Relaxed structures from a DFT study of these cases:
- Ni in place of one Si atom in the top plane of the Ru/Si-terminated CsCl-type RuSi(110) surface
- Ni in place of one Si atom 2.1 Å below the Ru/Si-terminated CsCl-type RuSi(110) surface
- Ni in place of one Si atom 4.2 Å below the Ru/Si-terminated CsCl-type RuSi(110) surface

They can include metastable forms, forms that only their symmetry keeps from distorting, and reference structures, such as a clean host or a free molecule. Many lattices were held, and may come from another functional. Learned potentials proposed many of the starting structures, and made any amorphous part.

A slab (1 Ni, 36 Ru and 35 Si atoms), relaxed in rev-vdW-DF2 with the first 24 atoms held:
72
Lattice="8.7915 0 0 -2.9305 8.2887 0 0 0 23.9" pbc="T T F"
Ru 4.396 0 5.5
Si 1.954 0.691 5.5
Ru -0.488 1.381 5.5
Si 5.861 2.072 5.5
Ru 3.419 2.763 5.5
Si 0.977 3.454 5.5
Ru -1.465 4.144 5.5
Si 4.884 4.835 5.5
Ru 2.442 5.526 5.5
Si 0 6.216 5.5
Ru -2.442 6.907 5.5
Si 3.907 7.598 5.5
Si 0 0 7.572
Ru 6.349 0.691 7.572
Si 3.907 1.381 7.572
Ru 1.465 2.072 7.572
Si -0.977 2.763 7.572
Ru 5.373 3.454 7.572
Si 2.93 4.144 7.572
Ru 0.488 4.835 7.572
Si -1.954 5.526 7.572
Ru 4.396 6.216 7.572
Si 1.954 6.907 7.572
Ru -0.489 7.598 7.572
Ru 4.396 0 9.627
Si 1.956 0.691 9.644
Ru -0.477 1.385 9.625
Si 5.865 2.074 9.644
Ru 3.411 2.759 9.621
Si 0.976 3.454 9.643
Ru -1.465 4.144 9.615
Si 4.885 4.835 9.644
Ru 2.451 5.529 9.621
Si -0.003 6.214 9.643
Ru 6.339 6.903 9.624
Si 3.906 7.597 9.644
Si 0 0 11.706
Ru 6.365 0.693 11.682
Si 3.914 1.386 11.721
Ru 1.482 2.074 11.711
Si -0.974 2.759 11.737
Ru 5.367 3.454 11.67
Si 2.931 4.144 11.716
Ru 0.495 4.834 11.669
Si -1.955 5.529 11.737
Ru 4.38 6.214 11.711
Si 1.948 6.902 11.721
Ru -0.503 7.595 11.681
Ru -0.482 1.38 13.724
Ru 3.468 2.786 13.731
Ru -1.464 4.143 13.676
Ru 2.395 5.501 13.731
Ru 6.345 6.906 13.724
Ru 1.466 8.287 13.679
Si 1.953 0.686 13.831
Si 5.868 2.079 13.83
Si 0.971 3.456 13.835
Si 4.892 4.83 13.834
Si -0.006 6.207 13.83
Si 3.909 7.6 13.831
Ru 6.28 0.656 15.742
Ru 1.557 2.098 15.746
Ru 4.305 6.188 15.746
Ru -0.416 7.63 15.742
Ru 5.476 3.495 15.775
Ru 0.388 4.791 15.775
Si 3.957 1.444 15.891
Si 7.89 2.537 15.949
Si 2.931 4.143 15.925
Si -2.027 5.75 15.949
Si 1.906 6.843 15.892
Ni -2.929 8.287 15.964

A slab (1 Ni, 36 Ru and 35 Si atoms), relaxed in rev-vdW-DF2 with the first 24 atoms held:
72
Lattice="8.7915 0 0 -2.9305 8.2887 0 0 0 23.9" pbc="T T F"
Ru 4.396 0 5.5
Si 1.954 0.691 5.5
Ru -0.488 1.381 5.5
Si 5.861 2.072 5.5
Ru 3.419 2.763 5.5
Si 0.977 3.454 5.5
Ru -1.465 4.144 5.5
Si 4.884 4.835 5.5
Ru 2.442 5.526 5.5
Si 0 6.216 5.5
Ru -2.442 6.907 5.5
Si 3.907 7.598 5.5
Si 0 0 7.572
Ru 6.349 0.691 7.572
Si 3.907 1.381 7.572
Ru 1.465 2.072 7.572
Si -0.977 2.763 7.572
Ru 5.373 3.454 7.572
Si 2.93 4.144 7.572
Ru 0.488 4.835 7.572
Si -1.954 5.526 7.572
Ru 4.396 6.216 7.572
Si 1.954 6.907 7.572
Ru -0.489 7.598 7.572
Ru 4.396 0.001 9.624
Si 1.954 0.691 9.641
Ru -0.489 1.382 9.624
Si 5.855 2.068 9.648
Ru 3.42 2.763 9.622
Si 0.978 3.453 9.646
Ru 7.324 4.144 9.622
Si 4.884 4.836 9.64
Ru 2.445 5.528 9.622
Si -0.001 6.217 9.646
Ru 6.348 6.909 9.622
Si 3.914 7.603 9.648
Ru 6.35 0.692 11.687
Ru 1.463 2.089 11.675
Si 7.808 2.768 11.717
Ru 5.37 3.452 11.683
Si 2.935 4.155 11.717
Ru 0.489 4.836 11.683
Si 6.834 5.515 11.718
Ru 4.398 6.22 11.683
Si 1.961 6.902 11.717
Ru -0.486 7.582 11.675
Si 0.036 0.015 11.763
Si 3.872 1.365 11.763
Ru 8.284 1.396 13.726
Ru 3.435 2.79 13.726
Ru -1.461 4.146 13.718
Ru 2.44 5.523 13.718
Ru 6.335 6.879 13.726
Ru 1.486 8.272 13.726
Ni 1.954 0.691 13.801
Si 5.873 2.078 13.827
Si 0.992 3.419 13.812
Si 4.885 4.835 13.832
Si -0.014 6.251 13.812
Si 3.897 7.592 13.827
Ru 0.49 4.835 15.746
Si 0.034 0.016 15.843
Ru 6.351 0.691 15.764
Si 3.876 1.365 15.843
Ru 1.463 2.106 15.77
Ru 5.382 3.459 15.768
Ru 4.387 6.212 15.769
Ru -0.484 7.565 15.77
Si 2.934 4.15 15.942
Si 6.836 5.521 15.942
Si -0.975 2.762 15.953
Si 1.954 6.909 15.952

A slab (1 Ni, 36 Ru and 35 Si atoms), relaxed in rev-vdW-DF2 with the first 24 atoms held:
72
Lattice="8.7915 0 0 -2.9305 8.2887 0 0 0 23.9" pbc="T T F"
Ru 4.396 0 5.5
Si 1.954 0.691 5.5
Ru -0.488 1.381 5.5
Si 5.861 2.072 5.5
Ru 3.419 2.763 5.5
Si 0.977 3.454 5.5
Ru -1.465 4.144 5.5
Si 4.884 4.835 5.5
Ru 2.442 5.526 5.5
Si 0 6.216 5.5
Ru -2.442 6.907 5.5
Si 3.907 7.598 5.5
Si 0 0 7.572
Ru 6.349 0.691 7.572
Si 3.907 1.381 7.572
Ru 1.465 2.072 7.572
Si -0.977 2.763 7.572
Ru 5.373 3.454 7.572
Si 2.93 4.144 7.572
Ru 0.488 4.835 7.572
Si -1.954 5.526 7.572
Ru 4.396 6.216 7.572
Si 1.954 6.907 7.572
Ru -0.489 7.598 7.572
Ru 4.395 0.001 9.626
Si 1.953 0.684 9.643
Ru -0.489 1.384 9.617
Si 5.862 2.068 9.643
Ru 3.42 2.749 9.603
Ru -1.465 4.145 9.616
Ru 2.441 5.541 9.603
Si -0.002 6.221 9.643
Ru -2.442 6.906 9.617
Si 3.908 7.605 9.643
Si 1.012 3.468 9.684
Si 4.849 4.821 9.684
Si 0 0 11.722
Ru 6.342 0.688 11.684
Si 3.89 1.425 11.714
Ru 1.435 2.05 11.698
Si 7.797 2.757 11.722
Ru 5.401 3.451 11.696
Ni 2.93 4.145 11.691
Ru 0.46 4.84 11.695
Si -1.936 5.532 11.722
Ru 4.426 6.241 11.698
Si 1.972 6.864 11.714
Ru -0.482 7.602 11.684
Ru 4.396 -0.001 13.707
Ru 8.284 1.376 13.728
Ru 3.417 2.744 13.736
Ru -1.464 4.144 13.73
Ru 2.444 5.543 13.736
Ru -2.422 6.912 13.728
Si 1.95 0.681 13.826
Si 5.862 2.068 13.829
Si 1.008 3.468 13.789
Si 4.853 4.821 13.789
Si -0.001 6.221 13.829
Si 3.911 7.607 13.826
Ru 1.437 2.07 15.749
Ru 4.424 6.22 15.749
Ru 6.332 0.685 15.765
Ru 5.369 3.461 15.753
Ru 0.492 4.829 15.753
Ru -0.471 7.604 15.765
Si 0 0.001 15.928
Si 3.893 1.405 15.891
Si 7.803 2.773 15.922
Si 2.931 4.144 15.925
Si -1.942 5.517 15.921
Si 1.968 6.885 15.891
